Relaxed structures from a DFT study of the etch step (*O)2Si(OH)2 + H2O(g) → (*O)Si(OH)3 + *OH (H2O breaking the Si-O back bond, with a neighbouring group of the surface as the proton's relay; once the site has reacted with 1 H2O) on α-cristobalite SiO2(101) with 4.9 single silanols per nm²

They can include metastable forms, forms that only their symmetry keeps from distorting, and reference structures, such as a clean host or a free molecule. Many lattices were held, and may come from another functional. Learned potentials proposed many of the starting structures, and made any amorphous part.

A slab (20 H, 66 O and 32 Si atoms), relaxed in r2SCAN+rVV10 with the first 40 atoms held:
118
Lattice="12.8567 0 0 -2.0524 12.6918 0 0 0 25" pbc="T T F"
H 7.08 2.814 6
H 3.353 5.987 6
H -0.375 9.16 6
H 8.755 12.333 6
H 1.73 0.184 6.474
H 10.859 3.357 6.474
H 7.132 6.53 6.474
H 3.405 9.703 6.474
O 5.86 1.102 7.332
O 2.133 4.275 7.332
O 11.262 7.448 7.332
O 7.535 10.621 7.332
Si 6.589 2.542 7.355
Si 2.862 5.715 7.355
Si -0.866 8.888 7.355
Si 8.264 12.061 7.355
Si 2.254 0.295 7.843
O 9.267 0.518 7.774
Si 11.383 3.467 7.843
O 5.539 3.691 7.774
Si 7.656 6.64 7.843
O 1.812 6.864 7.774
Si 3.929 9.813 7.843
O 10.941 10.037 7.774
O 0 2.816 7.898
O 9.129 5.989 7.898
O 5.402 9.162 7.898
O 1.675 12.335 7.898
Si 5.232 0.017 8.345
O 2.383 1.84 8.29
Si 1.505 3.19 8.345
O 11.512 5.013 8.29
Si 10.634 6.363 8.345
O 7.785 8.186 8.29
Si 6.907 9.536 8.345
O 4.058 11.358 8.29
O 7.806 2.577 8.414
O 4.078 5.75 8.414
O 0.351 8.923 8.414
O 9.481 12.096 8.414
Si 5.382 4.895 8.847
Si 9.103 1.718 8.853
O 10.407 2.67 8.864
O 6.679 5.853 8.86
Si 1.65 8.068 8.86
O 2.955 9.019 8.863
Si 10.771 11.239 8.851
O -0.771 12.182 8.867
O 5.339 0.605 9.842
O 10.677 7.047 9.802
O 6.968 10.154 9.826
O 1.514 3.765 9.861
O 8.879 1.122 10.343
O 5.203 4.325 10.342
O 10.478 10.706 10.347
O 1.452 7.544 10.38
H 5.492 12.083 10.834
O 9.046 5.528 11.175
Si 9.948 6.865 11.221
Si 4.636 0.459 11.289
O -0.116 2.214 11.271
Si 0.817 3.542 11.301
O 5.342 8.696 11.335
Si 6.237 10.04 11.26
O 1.68 11.79 11.266
O 5.301 11.35 11.435
O 3.636 1.732 11.454
O 8.992 8.123 11.528
O -0.101 4.834 11.62
Si 9.242 1.536 11.886
Si 5.628 4.634 11.874
Si 1.861 7.786 11.933
Si 10.94 10.94 11.877
O 9.535 3.125 12.008
O -0.435 10.333 12.02
O 7.094 4.049 12.2
O 5.714 6.219 12.163
O 3.331 7.209 12.232
O 10.658 0.822 12.262
Si 8.649 4.44 12.313
O 1.912 9.355 12.327
Si 1.086 10.734 12.332
O -1.834 12.505 12.279
Si 12.222 1.182 12.417
O 11.093 6.789 12.361
Si 4.886 7.582 12.427
O 7.371 10.021 12.41
O 5.682 0.486 12.478
O 1.932 3.403 12.479
Si 3.399 2.737 12.702
Si -0.433 5.952 12.741
Si 8.687 9.15 12.742
O 8.052 1.114 12.837
O 4.528 3.892 12.798
O 0.8 6.989 12.862
O 9.94 10.166 12.885
Si 6.873 0.19 13.616
O 8.969 5.063 13.786
O 1.224 11.382 13.843
O 12.464 1.855 13.888
O 5.133 8.15 13.929
O 3.828 11.252 13.946
H 1.011 12.325 13.942
O 3.372 1.879 14.094
H 9.897 5.039 14.068
O -0.82 5.224 14.149
O 8.336 8.343 14.11
H 2.853 11.258 14.111
H 0.503 1.794 14.239
H 8.691 7.453 14.226
H 6.056 8.257 14.203
H 6.864 12.153 14.183
H -0.462 4.343 14.31
O 5.959 11.937 14.418
H 4.262 1.723 14.473
H 4.306 10.604 14.48
O 6.161 1.137 14.792
H 6.653 1.18 15.615

A slab (20 H, 66 O and 32 Si atoms), relaxed in r2SCAN+rVV10 with the first 40 atoms held:
118
Lattice="12.8567 0 0 -2.0524 12.6918 0 0 0 25" pbc="T T F"
H 7.08 2.814 6
H 3.353 5.987 6
H -0.375 9.16 6
H 8.755 12.333 6
H 1.73 0.184 6.474
H 10.859 3.357 6.474
H 7.132 6.53 6.474
H 3.405 9.703 6.474
O 5.86 1.102 7.332
O 2.133 4.275 7.332
O 11.262 7.448 7.332
O 7.535 10.621 7.332
Si 6.589 2.542 7.355
Si 2.862 5.715 7.355
Si -0.866 8.888 7.355
Si 8.264 12.061 7.355
Si 2.254 0.295 7.843
O 9.267 0.518 7.774
Si 11.383 3.467 7.843
O 5.539 3.691 7.774
Si 7.656 6.64 7.843
O 1.812 6.864 7.774
Si 3.929 9.813 7.843
O 10.941 10.037 7.774
O 0 2.816 7.898
O 9.129 5.989 7.898
O 5.402 9.162 7.898
O 1.675 12.335 7.898
Si 5.232 0.017 8.345
O 2.383 1.84 8.29
Si 1.505 3.19 8.345
O 11.512 5.013 8.29
Si 10.634 6.363 8.345
O 7.785 8.186 8.29
Si 6.907 9.536 8.345
O 4.058 11.358 8.29
O 7.806 2.577 8.414
O 4.078 5.75 8.414
O 0.351 8.923 8.414
O 9.481 12.096 8.414
Si 9.109 1.718 8.844
Si 10.778 11.239 8.846
O 10.405 2.68 8.865
Si 5.38 4.893 8.853
O 6.682 5.849 8.863
Si 1.652 8.065 8.853
O 2.954 9.02 8.866
O -0.774 12.19 8.865
O 1.529 3.878 9.803
O 10.637 7.008 9.827
O 6.933 10.172 9.825
O 5.242 0.601 9.856
O 8.955 1.097 10.33
O 5.21 4.31 10.348
O 10.549 10.662 10.336
O 1.453 7.5 10.355
O 0.069 2.239 11.207
Si 0.845 3.661 11.24
O 5.475 8.49 11.24
Si 6.184 9.945 11.237
Si 4.465 0.469 11.272
O 9.083 5.499 11.32
Si 9.952 6.86 11.276
O 1.593 11.755 11.285
O 3.449 1.737 11.406
O 5.04 11.054 11.509
O -0.187 4.867 11.551
O 9.003 8.131 11.577
H 5.315 11.981 11.556
Si 9.467 1.432 11.827
Si 5.659 4.514 11.892
Si 1.913 7.726 11.893
Si 11.033 10.915 11.857
O 9.583 3.025 12.044
O 10.921 0.804 12.149
O -0.403 10.197 12.111
O 7.133 3.911 12.169
O 3.382 7.121 12.151
O -1.609 12.485 12.166
Si 12.48 1.174 12.346
O 5.753 6.081 12.271
O 1.996 9.295 12.272
O 1.985 3.693 12.387
Si 8.676 4.326 12.364
O 11.112 6.838 12.407
Si 4.938 7.469 12.388
O 7.334 10.043 12.386
Si 1.13 10.653 12.371
O 5.443 0.642 12.54
Si 3.295 2.768 12.655
Si -0.421 5.959 12.726
Si 8.685 9.225 12.729
O 8.409 0.719 12.807
O 4.586 3.728 12.808
O 0.853 6.947 12.843
O 9.918 10.273 12.849
H 3.741 12.613 13.094
O -0.107 1.811 13.817
O 5.146 8.153 13.848
O 1.337 11.361 13.825
O 8.945 4.789 13.903
O 2.927 1.973 14.032
H 0.816 1.772 14.119
H 9.878 4.884 14.149
O -0.786 5.206 14.127
H 3.476 1.207 14.243
H 6.051 8.176 14.188
O 8.34 8.51 14.15
H 5.053 10.978 14.156
H -0.331 4.379 14.325
H 8.138 11.97 14.293
Si 8.176 0.25 14.358
O 4.864 11.897 14.378
H 8.937 7.842 14.499
H 1.415 10.796 14.598
O 7.488 12.278 14.931
H 8.051 2.347 15.162
O 7.663 1.476 15.273

A slab (20 H, 66 O and 32 Si atoms), relaxed in r2SCAN+rVV10 with the first 40 atoms held:
118
Lattice="12.8567 0 0 -2.0524 12.6918 0 0 0 25" pbc="T T F"
H 7.08 2.814 6
H 3.353 5.987 6
H -0.375 9.16 6
H 8.755 12.333 6
H 1.73 0.184 6.474
H 10.859 3.357 6.474
H 7.132 6.53 6.474
H 3.405 9.703 6.474
O 5.86 1.102 7.332
O 2.133 4.275 7.332
O 11.262 7.448 7.332
O 7.535 10.621 7.332
Si 6.589 2.542 7.355
Si 2.862 5.715 7.355
Si -0.866 8.888 7.355
Si 8.264 12.061 7.355
Si 2.254 0.295 7.843
O 9.267 0.518 7.774
Si 11.383 3.467 7.843
O 5.539 3.691 7.774
Si 7.656 6.64 7.843
O 1.812 6.864 7.774
Si 3.929 9.813 7.843
O 10.941 10.037 7.774
O 0 2.816 7.898
O 9.129 5.989 7.898
O 5.402 9.162 7.898
O 1.675 12.335 7.898
Si 5.232 0.017 8.345
O 2.383 1.84 8.29
Si 1.505 3.19 8.345
O 11.512 5.013 8.29
Si 10.634 6.363 8.345
O 7.785 8.186 8.29
Si 6.907 9.536 8.345
O 4.058 11.358 8.29
O 7.806 2.577 8.414
O 4.078 5.75 8.414
O 0.351 8.923 8.414
O 9.481 12.096 8.414
Si 10.779 11.239 8.85
Si 9.108 1.718 8.853
O 10.407 2.676 8.866
Si 5.379 4.892 8.856
O 6.679 5.849 8.863
Si 1.65 8.064 8.852
O 2.952 9.023 8.865
O -0.769 12.188 8.866
O 1.527 3.889 9.79
O 10.659 7.026 9.815
O 6.954 10.171 9.823
O 5.225 0.612 9.851
O 1.454 7.485 10.347
O 10.557 10.677 10.345
O 8.932 1.121 10.353
O 5.212 4.306 10.357
H 5.319 11.947 11.062
O 0.12 2.224 11.22
Si 0.857 3.665 11.232
O 9.066 5.503 11.234
Si 9.953 6.859 11.25
Si 4.611 0.544 11.348
O 5.489 8.518 11.283
Si 6.246 9.946 11.255
O -0.201 4.848 11.539
O 5.135 11.105 11.498
O 3.53 1.728 11.583
O 8.998 8.118 11.559
O 1.835 11.806 11.563
Si 9.453 1.478 11.859
Si 5.669 4.536 11.896
Si 1.923 7.698 11.884
Si 11.064 10.921 11.863
O -0.324 10.273 12.043
O 10.906 0.851 12.149
O 9.595 3.075 12.052
O 3.395 7.088 12.124
O 7.141 3.922 12.197
O -1.642 12.487 12.215
O 2.032 3.769 12.332
Si 8.69 4.379 12.339
O 5.784 6.101 12.254
O 2.028 9.264 12.261
O 5.83 0.796 12.363
Si 12.469 1.191 12.371
O 11.104 6.815 12.39
Si 4.938 7.471 12.399
O 7.393 10.036 12.395
Si 1.198 10.631 12.459
Si -0.428 5.94 12.715
Si 8.732 9.197 12.742
Si 3.289 2.838 12.758
O 0.85 6.929 12.827
O 8.398 0.831 12.879
O 4.63 3.76 12.868
O 10.008 10.19 12.853
Si 6.931 0.673 13.543
O -0.112 1.868 13.823
O 8.959 4.962 13.833
O 5.102 8.117 13.876
H 4.867 11.176 13.896
O 1.291 11.134 14.011
H 0.821 1.88 14.111
O 2.823 2.19 14.15
H 9.879 4.934 14.139
O -0.788 5.189 14.116
O 8.394 8.444 14.144
H 6.001 8.211 14.219
H 6.483 2.709 14.344
H -0.369 4.338 14.294
H 8.841 7.614 14.34
O 4.731 11.994 14.385
H 3.39 1.585 14.727
O 6.659 1.819 14.667
H 0.918 10.548 14.677
H 2.184 12.469 15.128
O 4.21 0.61 15.627
H 5.126 0.926 15.655

A slab (20 H, 66 O and 32 Si atoms), relaxed in r2SCAN+rVV10 with the first 40 atoms held:
118
Lattice="12.8567 0 0 -2.0524 12.6918 0 0 0 25" pbc="T T F"
H 7.08 2.814 6
H 3.353 5.987 6
H -0.375 9.16 6
H 8.755 12.333 6
H 1.73 0.184 6.474
H 10.859 3.357 6.474
H 7.132 6.53 6.474
H 3.405 9.703 6.474
O 5.86 1.102 7.332
O 2.133 4.275 7.332
O 11.262 7.448 7.332
O 7.535 10.621 7.332
Si 6.589 2.542 7.355
Si 2.862 5.715 7.355
Si -0.866 8.888 7.355
Si 8.264 12.061 7.355
Si 2.254 0.295 7.843
O 9.267 0.518 7.774
Si 11.383 3.467 7.843
O 5.539 3.691 7.774
Si 7.656 6.64 7.843
O 1.812 6.864 7.774
Si 3.929 9.813 7.843
O 10.941 10.037 7.774
O 0 2.816 7.898
O 9.129 5.989 7.898
O 5.402 9.162 7.898
O 1.675 12.335 7.898
Si 5.232 0.017 8.345
O 2.383 1.84 8.29
Si 1.505 3.19 8.345
O 11.512 5.013 8.29
Si 10.634 6.363 8.345
O 7.785 8.186 8.29
Si 6.907 9.536 8.345
O 4.058 11.358 8.29
O 7.806 2.577 8.414
O 4.078 5.75 8.414
O 0.351 8.923 8.414
O 9.481 12.096 8.414
Si 10.777 11.24 8.847
Si 9.108 1.718 8.85
O 10.407 2.677 8.867
Si 5.379 4.891 8.856
O 6.68 5.848 8.864
Si 1.651 8.065 8.857
O 2.954 9.022 8.864
O -0.77 12.187 8.867
O 5.25 0.62 9.846
O 1.525 3.871 9.802
O 10.65 7.017 9.819
O 6.949 10.167 9.825
O 8.932 1.112 10.345
O 10.535 10.686 10.342
O 5.212 4.302 10.356
O 1.458 7.509 10.361
H 5.28 11.904 11.052
O 0.099 2.202 11.222
Si 0.852 3.637 11.242
O 9.07 5.48 11.246
Si 4.6 0.5 11.323
Si 9.95 6.84 11.257
O 5.509 8.481 11.279
Si 6.242 9.922 11.255
O 5.115 11.065 11.501
O 1.821 11.754 11.453
O 3.516 1.682 11.559
O -0.194 4.828 11.559
O 8.992 8.096 11.572
Si 9.441 1.45 11.856
Si 5.66 4.512 11.9
Si 1.922 7.71 11.904
Si 11.054 10.908 11.856
O -0.333 10.265 12.008
O 9.586 3.045 12.062
O 3.394 7.094 12.135
O 10.893 0.818 12.152
O 7.135 3.899 12.201
O -1.643 12.47 12.244
Si 8.686 4.354 12.347
O 5.765 6.071 12.281
O 2.031 9.271 12.307
O 5.789 0.73 12.381
Si 12.452 1.171 12.376
O 2.018 3.702 12.356
O 11.105 6.8 12.391
Si 4.941 7.456 12.407
O 7.389 10.023 12.393
Si 1.184 10.633 12.434
Si 3.292 2.778 12.748
Si -0.424 5.932 12.725
Si 8.726 9.185 12.745
O 0.852 6.921 12.83
O 10.006 10.174 12.85
O 8.373 0.791 12.855
O 4.622 3.712 12.854
Si 6.916 0.641 13.54
O -0.138 1.85 13.83
O 8.949 4.921 13.847
O 5.118 8.118 13.876
H 4.835 11.148 13.945
O 1.259 11.145 13.98
H 0.792 1.871 14.12
O 2.854 2.086 14.133
H 9.87 4.912 14.148
O -0.79 5.191 14.13
H 6.02 8.202 14.215
O 8.379 8.453 14.154
H 6.573 2.711 14.304
H -0.363 4.346 14.319
H 0.519 11.675 14.292
H 8.89 7.68 14.414
O 4.724 11.981 14.414
O 6.669 1.815 14.643
H 3.45 1.508 14.701
H 2.459 12.407 15.275
O 4.308 0.577 15.669
H 5.169 1.022 15.723

A slab (20 H, 66 O and 32 Si atoms), relaxed in r2SCAN+rVV10 with the first 40 atoms held:
118
Lattice="12.8567 0 0 -2.0524 12.6918 0 0 0 25" pbc="T T F"
H 7.08 2.814 6
H 3.353 5.987 6
H -0.375 9.16 6
H 8.755 12.333 6
H 1.73 0.184 6.474
H 10.859 3.357 6.474
H 7.132 6.53 6.474
H 3.405 9.703 6.474
O 5.86 1.102 7.332
O 2.133 4.275 7.332
O 11.262 7.448 7.332
O 7.535 10.621 7.332
Si 6.589 2.542 7.355
Si 2.862 5.715 7.355
Si -0.866 8.888 7.355
Si 8.264 12.061 7.355
Si 2.254 0.295 7.843
O 9.267 0.518 7.774
Si 11.383 3.467 7.843
O 5.539 3.691 7.774
Si 7.656 6.64 7.843
O 1.812 6.864 7.774
Si 3.929 9.813 7.843
O 10.941 10.037 7.774
O 0 2.816 7.898
O 9.129 5.989 7.898
O 5.402 9.162 7.898
O 1.675 12.335 7.898
Si 5.232 0.017 8.345
O 2.383 1.84 8.29
Si 1.505 3.19 8.345
O 11.512 5.013 8.29
Si 10.634 6.363 8.345
O 7.785 8.186 8.29
Si 6.907 9.536 8.345
O 4.058 11.358 8.29
O 7.806 2.577 8.414
O 4.078 5.75 8.414
O 0.351 8.923 8.414
O 9.481 12.096 8.414
Si 9.108 1.719 8.846
Si 10.78 11.239 8.85
O 10.406 2.678 8.866
Si 5.378 4.892 8.852
O 6.682 5.845 8.866
Si 1.651 8.065 8.853
O 2.956 9.018 8.866
O -0.774 12.194 8.865
O 5.257 0.634 9.84
O 1.538 3.874 9.805
O 10.653 7.002 9.827
O 6.9 10.162 9.834
O 8.942 1.112 10.335
O 5.188 4.302 10.347
O 1.446 7.492 10.35
O 10.575 10.665 10.345
Si 4.492 0.422 11.247
O 0.132 2.2 11.22
Si 0.869 3.64 11.246
O 1.691 11.678 11.212
O 9.126 5.431 11.277
Si 9.974 6.813 11.273
O 5.579 8.384 11.276
Si 6.233 9.867 11.278
O 3.43 1.638 11.454
O -0.175 4.823 11.577
O 9.007 8.06 11.595
O 5.047 10.903 11.658
H 5.219 11.855 11.655
Si 9.482 1.394 11.834
Si 5.664 4.45 11.887
Si 1.936 7.696 11.883
Si 11.078 10.888 11.868
O 10.946 0.772 12.088
O 9.598 2.98 12.121
O 7.15 3.85 12.113
O 3.403 7.064 12.092
O -0.336 10.211 12.098
O -1.587 12.457 12.209
Si 12.49 1.142 12.345
Si 8.686 4.295 12.346
O 5.738 5.989 12.347
O 2.054 9.26 12.267
O 2.033 3.689 12.376
O 11.13 6.795 12.406
Si 4.949 7.4 12.408
O 7.409 10.001 12.386
Si 1.202 10.627 12.352
O 5.532 0.413 12.485
Si 3.283 2.705 12.67
Si -0.4 5.931 12.742
Si 8.742 9.169 12.749
O 8.446 0.635 12.803
O 4.645 3.575 12.803
O 0.878 6.917 12.834
O 10 10.185 12.849
H 5.797 1.187 13.011
O -0.153 1.796 13.822
H 5.131 11.203 13.755
O 1.349 11.328 13.82
O 8.878 4.841 13.868
O 5.073 8.081 13.871
O 2.893 1.927 14.05
H 0.764 1.779 14.141
H 3.235 1.031 14.172
H 9.789 4.844 14.197
O -0.753 5.192 14.15
H 5.957 8.237 14.226
O 8.407 8.459 14.173
H 2.233 11.304 14.204
H -0.339 4.339 14.327
Si 7.942 0.507 14.352
H 8.919 7.689 14.438
O 6.744 1.601 14.587
O 5.295 11.714 14.562
H 6.999 2.494 14.837
H 9.91 0.366 15.438
O 9.114 0.902 15.399

A slab (20 H, 66 O and 32 Si atoms), relaxed in r2SCAN+rVV10 with the first 40 atoms held:
118
Lattice="12.8567 0 0 -2.0524 12.6918 0 0 0 25" pbc="T T F"
H 7.08 2.814 6
H 3.353 5.987 6
H -0.375 9.16 6
H 8.755 12.333 6
H 1.73 0.184 6.474
H 10.859 3.357 6.474
H 7.132 6.53 6.474
H 3.405 9.703 6.474
O 5.86 1.102 7.332
O 2.133 4.275 7.332
O 11.262 7.448 7.332
O 7.535 10.621 7.332
Si 6.589 2.542 7.355
Si 2.862 5.715 7.355
Si -0.866 8.888 7.355
Si 8.264 12.061 7.355
Si 2.254 0.295 7.843
O 9.267 0.518 7.774
Si 11.383 3.467 7.843
O 5.539 3.691 7.774
Si 7.656 6.64 7.843
O 1.812 6.864 7.774
Si 3.929 9.813 7.843
O 10.941 10.037 7.774
O 0 2.816 7.898
O 9.129 5.989 7.898
O 5.402 9.162 7.898
O 1.675 12.335 7.898
Si 5.232 0.017 8.345
O 2.383 1.84 8.29
Si 1.505 3.19 8.345
O 11.512 5.013 8.29
Si 10.634 6.363 8.345
O 7.785 8.186 8.29
Si 6.907 9.536 8.345
O 4.058 11.358 8.29
O 7.806 2.577 8.414
O 4.078 5.75 8.414
O 0.351 8.923 8.414
O 9.481 12.096 8.414
Si 9.106 1.718 8.85
O 10.406 2.676 8.867
Si 5.376 4.892 8.851
O 6.681 5.845 8.868
Si 1.652 8.066 8.853
O 2.956 9.019 8.865
Si 10.782 11.239 8.851
O -0.773 12.195 8.863
O 5.267 0.644 9.835
O 1.545 3.883 9.799
O 10.622 6.988 9.835
O 6.922 10.152 9.835
O 8.929 1.109 10.339
O 5.162 4.304 10.342
O 10.595 10.669 10.348
O 1.453 7.504 10.355
Si 4.492 0.433 11.235
O 0.132 2.213 11.199
Si 0.871 3.652 11.238
O 1.728 11.671 11.203
Si 9.979 6.818 11.307
O 5.568 8.393 11.305
Si 6.263 9.854 11.277
O 3.411 1.629 11.438
O 9.142 5.43 11.359
H 5.254 11.858 11.457
O -0.165 4.839 11.569
O 9.011 8.068 11.632
O 5.07 10.918 11.6
Si 9.482 1.376 11.841
Si 5.656 4.426 11.879
Si 1.946 7.7 11.887
Si -1.759 10.907 11.87
O 10.957 0.765 12.054
O 9.582 2.958 12.145
O 7.138 3.809 12.055
O 3.414 7.066 12.095
O -0.314 10.233 12.111
O -1.565 12.48 12.198
Si 12.494 1.155 12.326
O 2.078 9.265 12.283
O 2.035 3.692 12.368
Si 8.658 4.266 12.376
O 5.737 5.961 12.357
O 11.167 6.819 12.401
Si 4.965 7.374 12.418
O 7.417 9.989 12.397
Si 1.226 10.638 12.355
O 5.531 0.446 12.476
Si 3.27 2.693 12.661
Si -0.382 5.936 12.75
O 8.474 0.58 12.809
O 4.643 3.547 12.796
O 0.899 6.922 12.843
Si 8.774 9.187 12.791
O 10.017 10.219 12.851
H 5.809 1.232 12.972
H 4.941 11.263 13.4
O -0.166 1.825 13.798
O 1.397 11.359 13.811
O 8.721 4.743 13.925
O 5.258 7.948 13.912
O 2.875 1.909 14.035
H 3.188 1.001 14.146
H 0.744 1.8 14.136
H 2.307 11.464 14.117
O -0.707 5.185 14.152
H 4.954 8.823 14.173
Si 7.913 0.314 14.32
H -0.399 4.278 14.261
H 9.578 5.014 14.278
O 8.624 8.538 14.264
O 5.112 11.563 14.313
H 7.785 8.107 14.46
O 6.816 1.482 14.656
H 7.146 2.325 14.981
O 9.077 0.423 15.438
H 7.749 12.485 15.421

A slab (20 H, 66 O and 32 Si atoms), relaxed in r2SCAN+rVV10 with the first 40 atoms held:
118
Lattice="12.8567 0 0 -2.0524 12.6918 0 0 0 25" pbc="T T F"
H 7.08 2.814 6
H 3.353 5.987 6
H -0.375 9.16 6
H 8.755 12.333 6
H 1.73 0.184 6.474
H 10.859 3.357 6.474
H 7.132 6.53 6.474
H 3.405 9.703 6.474
O 5.86 1.102 7.332
O 2.133 4.275 7.332
O 11.262 7.448 7.332
O 7.535 10.621 7.332
Si 6.589 2.542 7.355
Si 2.862 5.715 7.355
Si -0.866 8.888 7.355
Si 8.264 12.061 7.355
Si 2.254 0.295 7.843
O 9.267 0.518 7.774
Si 11.383 3.467 7.843
O 5.539 3.691 7.774
Si 7.656 6.64 7.843
O 1.812 6.864 7.774
Si 3.929 9.813 7.843
O 10.941 10.037 7.774
O 0 2.816 7.898
O 9.129 5.989 7.898
O 5.402 9.162 7.898
O 1.675 12.335 7.898
Si 5.232 0.017 8.345
O 2.383 1.84 8.29
Si 1.505 3.19 8.345
O 11.512 5.013 8.29
Si 10.634 6.363 8.345
O 7.785 8.186 8.29
Si 6.907 9.536 8.345
O 4.058 11.358 8.29
O 7.806 2.577 8.414
O 4.078 5.75 8.414
O 0.351 8.923 8.414
O 9.481 12.096 8.414
Si 9.103 1.719 8.838
Si 10.78 11.238 8.847
O 10.407 2.673 8.867
Si 5.377 4.891 8.85
O 6.684 5.841 8.866
Si 1.653 8.066 8.851
O 2.956 9.021 8.866
O -0.774 12.194 8.866
O 5.289 0.648 9.831
O 1.537 3.838 9.822
O 10.646 6.994 9.835
O 6.899 10.186 9.821
O 8.898 1.118 10.321
O 5.173 4.301 10.341
O 10.589 10.642 10.337
O 1.472 7.496 10.352
Si 4.637 0.415 11.285
Si 0.966 3.626 11.312
Si 10.079 6.8 11.331
O 5.793 8.307 11.264
Si 6.329 9.844 11.291
O 1.836 11.67 11.288
O 0.225 2.192 11.37
O 9.23 5.424 11.389
O 3.529 1.564 11.571
O -0.074 4.805 11.662
O 9.088 8.011 11.722
O 5.149 10.879 11.68
Si 9.552 1.355 11.771
Si -1.682 10.853 11.831
O 11 0.661 11.891
O 7.238 3.762 11.928
Si 5.747 4.396 11.851
Si 2.059 7.67 11.853
O 3.542 7.043 11.957
O -0.233 10.157 11.982
O 9.724 2.935 12.086
H 6.678 0.529 12.237
O -1.49 12.418 12.178
Si 12.502 1.045 12.339
Si 8.747 4.198 12.313
O 5.877 5.928 12.348
O 2.162 9.226 12.283
Si 1.29 10.58 12.338
O 2.18 3.681 12.378
O 11.292 6.802 12.394
Si 5.079 7.339 12.352
O 7.534 10.013 12.362
O 5.736 0.551 12.471
H 5.049 11.033 12.632
Si 3.407 2.688 12.736
O 8.54 0.699 12.841
O 4.764 3.568 12.827
Si -0.248 5.948 12.803
Si 8.852 9.192 12.797
O 1.057 6.897 12.856
O 10.136 10.174 12.87
O 5.115 8.018 13.826
O 1.418 11.293 13.807
O 12.43 1.51 13.9
O 8.896 4.536 13.91
O 3.021 1.975 14.148
H 8.473 5.336 14.24
H 5.975 8.247 14.193
O 8.584 8.491 14.248
H 3.348 1.076 14.271
H 0.399 1.793 14.312
O -0.424 5.316 14.282
Si 8.539 0.256 14.419
H 11.602 4.862 14.462
H 4.402 12.213 14.464
H 1.323 10.722 14.575
O 5.29 11.854 14.585
O 7.841 12.147 14.824
H 8.392 2.456 14.938
H 8.649 12.672 14.858
H 8.589 9.088 15.004
O 8.298 1.579 15.327
